Relaxed crystal structures

SrCa3O4 (R-3m), relaxed in r2SCAN:
{"group": "R-3m", "cell": {"a": 3.453, "c": 33.916}, "sites": [["Sr", "3a", 0, 0, 0], ["Ca", "3b", 0, 0, 0.5], ["Ca", "6c", 0, 0, 0.2474], ["O", "6c", 0, 0, 0.3788], ["O", "6c", 0, 0, 0.1263]]}
